Relaxed point defects in MgNi4O6 (Cmcm)

Each is one defect in a periodic cell, named by the atoms that it adds and removes. Nearby atoms may have rearranged, and its site needn't be the most stable one. Unless it was free, the lattice is the bulk crystal's, which may come from another functional.

One O vacancy (Mg10Ni40O59, net moment 4.2 μB), relaxed in r2SCAN:
109
Lattice="0 0 -14.5814 -7.1652 -4.7827 14.5814 -7.1652 4.7827 14.5814" pbc="T T T"
O -1.406 0.446 -9.625
O -2.839 -0.07 -7.22
Ni -2.857 0.865 -5.291
O -4.291 -0.518 -4.965
O -1.419 -0.508 -4.953
Mg -2.854 -1.544 -3.646
O -2.856 1.797 -3.646
O -4.291 -0.518 -2.326
O -1.419 -0.508 -2.338
Ni -5.717 0.861 -2.001
Ni -2.857 0.865 -2
O -4.289 2.103 -1.157
O -5.709 -2.626 -1.138
Ni -4.28 -1.335 -0.662
Ni -5.718 3.454 -0.68
O -2.839 -0.07 -0.072
O -5.724 -0.014 -0.013
Ni -5.712 -3.474 0.632
Ni -7.154 1.312 0.633
Ni -4.287 1.284 0.635
O -7.154 -2.103 1.069
O -4.272 -2.144 1.064
O -5.745 2.685 1.061
Ni -7.154 3.961 1.812
Ni -5.717 -0.92 1.969
Ni -2.821 -0.93 2.005
O -4.248 0.402 2.329
O -1.406 0.446 2.334
O -7.154 0.553 2.368
Mg -7.153 -3.279 3.645
O -8.611 -1.868 3.645
O -5.696 -1.868 3.645
Mg -8.695 1.204 3.645
Mg -5.613 1.205 3.645
Mg -2.861 1.488 3.645
O -4.474 2.836 3.645
O -7.154 0.553 4.922
O -4.248 0.402 4.961
Ni -8.591 -0.92 5.321
Ni -5.717 -0.92 5.322
Ni -2.821 -0.93 5.285
Ni -7.154 3.961 5.478
O -10.036 -2.147 6.227
O -7.154 -2.103 6.221
O -4.272 -2.144 6.226
O -8.563 2.684 6.229
O -5.745 2.685 6.229
Ni -8.595 -3.474 6.659
Ni -5.712 -3.474 6.658
Ni -10.02 1.284 6.655
Ni -7.154 1.312 6.658
Ni -4.287 1.284 6.655
O -7.154 -4.752 7.336
O -8.578 -0.017 7.305
O -5.724 -0.014 7.303
Ni -10.027 -1.335 7.953
Ni -7.154 -1.319 7.954
Ni -4.28 -1.335 7.953
Ni -8.59 3.454 7.97
Ni -5.718 3.454 7.97
O -8.6 -2.63 8.43
O -5.709 -2.626 8.429
O -10.02 2.104 8.447
O -4.289 2.103 8.447
O -7.155 2.169 8.423
Ni -7.154 -3.912 9.296
Ni -11.45 0.865 9.291
Ni -8.591 0.861 9.291
Ni -5.717 0.861 9.291
O -10.017 -0.518 9.617
O -7.153 -0.497 9.616
O -7.154 -2.965 10.936
Mg -11.453 -1.543 10.936
Mg -8.589 -1.538 10.936
Mg -5.719 -1.538 10.936
O -11.452 1.797 10.936
O -8.586 1.8 10.936
O -5.721 1.8 10.936
Mg -7.154 3.243 10.936
O -12.888 -0.507 12.243
O -10.017 -0.518 12.255
O -7.153 -0.497 12.256
Ni -7.154 -3.912 12.575
Ni -11.45 0.865 12.581
Ni -8.591 0.861 12.58
O -8.6 -2.63 13.442
O -10.02 2.104 13.424
O -7.155 2.169 13.448
Ni -10.027 -1.335 13.918
Ni -7.154 -1.319 13.917
Ni -8.59 3.454 13.901
O -7.154 -4.752 14.535
O -11.468 -0.067 14.509
O -8.578 -0.017 14.567
Ni -8.595 -3.474 15.213
Ni -10.02 1.284 15.216
O -10.036 -2.147 15.644
O -8.563 2.684 15.642
Ni -11.486 -0.93 16.586
Ni -8.591 -0.92 16.55
O -12.901 0.446 16.916
O -10.059 0.401 16.91
Mg -11.446 1.488 18.226
O -9.833 2.836 18.226
O -12.901 0.446 19.537
O -10.059 0.401 19.543
Ni -11.486 -0.93 19.866
O -11.468 -0.067 21.943
O -12.888 -0.507 24.21
